Relaxed surfaces of Pt2SnPb (P-6m2)

Miller indices refer to the conventional cell with roughly a = 4.2 Å, c = 5.5 Å. A slab's termination, or an adsorbate's site, needn't be the most stable one. Unless it was free, the lattice is the bulk crystal's, which may come from another functional.

A (10-10) slab (2 Pb, 4 Pt and 2 Sn atoms), relaxed in RPBE with the first 4 atoms held:
8
Lattice="4.3093 0 0 0 5.5903 0 0 0 20.6399" pbc="T T F"
Pb 0 2.795 6.017
Pt 2.155 1.357 7.321
Pt 2.155 4.234 7.321
Sn 0 0 8.448
Pb 2.155 2.795 9.738
Pt 0 1.389 10.886
Pt 0 4.202 10.886
Sn 2.155 0 11.895

A (10-10) slab with C added as an adsorbate (1 C, 4 Pb, 8 Pt and 4 Sn atoms), relaxed in RPBE with the first 8 atoms held:
17
Lattice="4.3093 5.5903 0 -4.3093 5.5903 0 0 0 20.6399" pbc="T T F"
Sn -2.155 5.59 6.266
Sn 2.155 5.59 6.266
Pt 0 1.393 7.265
Pt 0 4.197 7.265
Pt 0 6.984 7.265
Pt 0 9.787 7.265
Pb -2.155 2.795 8.448
Pb 2.155 2.795 8.448
Sn -0.001 0 9.736
Sn -0.001 5.591 9.736
Pt -2.155 4.212 10.881
Pt 2.154 4.279 10.93
Pt -2.155 6.903 10.93
Pt 2.154 6.969 10.882
C 2.153 2.796 12.21
Pb -0.255 2.797 12.616
Pb 0.251 8.386 12.615

A (10-10) slab with C added as an adsorbate (1 C, 4 Pb, 8 Pt and 4 Sn atoms), relaxed in RPBE with the first 8 atoms held:
17
Lattice="4.3093 5.5903 0 -4.3093 5.5903 0 0 0 20.6399" pbc="T T F"
Sn -2.155 5.59 6.266
Sn 2.155 5.59 6.266
Pt 0 1.393 7.265
Pt 0 4.197 7.265
Pt 0 6.984 7.265
Pt 0 9.787 7.265
Pb -2.155 2.795 8.448
Pb 2.155 2.795 8.448
Sn 0 11.093 9.64
Sn 0 5.842 9.842
Pt -2.144 4.378 10.844
Pt 2.144 4.378 10.844
Pt -2.515 7.147 11.061
Pt 2.515 7.147 11.061
C 0 1.616 11.739
Pb 0 8.448 12.108
Pb 0 3.867 12.698

A (10-10) slab (4 Pb, 8 Pt and 4 Sn atoms), relaxed in RPBE with the first 8 atoms held:
16
Lattice="4.3093 5.5903 0 -4.3093 5.5903 0 0 0 20.6399" pbc="T T F"
Sn -2.155 5.59 6.266
Sn 2.155 5.59 6.266
Pt 0 1.393 7.265
Pt 0 4.197 7.265
Pt 0 6.984 7.265
Pt 0 9.787 7.265
Pb -2.155 2.795 8.448
Pb 2.155 2.795 8.448
Sn 0 0 9.76
Sn 0 5.59 9.76
Pt -2.155 4.223 10.834
Pt 2.154 4.222 10.835
Pt -2.155 6.959 10.835
Pt 2.155 6.958 10.834
Pb -0.002 2.795 12.174
Pb 0.001 8.386 12.174

A (10-10) slab with CH3 added as an adsorbate (1 C, 3 H, 4 Pb, 8 Pt and 4 Sn atoms), relaxed in RPBE with the first 8 atoms held:
20
Lattice="4.3093 5.5903 0 -4.3093 5.5903 0 0 0 20.6399" pbc="T T F"
Pb 0 2.795 6.017
Pb 0 8.385 6.017
Pt -2.155 4.234 7.321
Pt 2.155 4.234 7.321
Pt -2.155 6.947 7.321
Pt 2.155 6.947 7.321
Sn 0 0 8.448
Sn 0 5.59 8.448
Pb 2.154 2.793 9.761
Pb 2.154 8.385 9.762
Pt 0.004 1.383 10.892
Pt -0.006 4.203 10.893
Pt -0.006 6.973 10.893
Pt 0.004 9.794 10.892
Sn -2.155 5.587 11.948
Sn 2.154 5.588 11.897
C -2.162 5.57 14.159
H -2.355 4.543 14.496
H -1.186 5.91 14.528
H -2.956 6.236 14.518

A (10-10) slab with CH3 added as an adsorbate (1 C, 3 H, 4 Pb, 8 Pt and 4 Sn atoms), relaxed in RPBE with the first 8 atoms held:
20
Lattice="4.3093 5.5903 0 -4.3093 5.5903 0 0 0 20.6399" pbc="T T F"
Sn -2.155 5.59 6.266
Sn 2.155 5.59 6.266
Pt 0 1.393 7.265
Pt 0 4.197 7.265
Pt 0 6.984 7.265
Pt 0 9.787 7.265
Pb -2.155 2.795 8.448
Pb 2.155 2.795 8.448
Sn 0 5.623 9.758
Sn 0 11.145 9.759
Pt -2.168 4.226 10.857
Pt 2.169 4.226 10.857
Pt -2.141 6.948 10.856
Pt 2.141 6.948 10.856
Pb 0.001 2.792 12.028
Pb 0 8.378 12.183
C 0.002 2.77 14.353
H -0.03 1.719 14.666
H -0.888 3.309 14.696
H 0.921 3.256 14.7
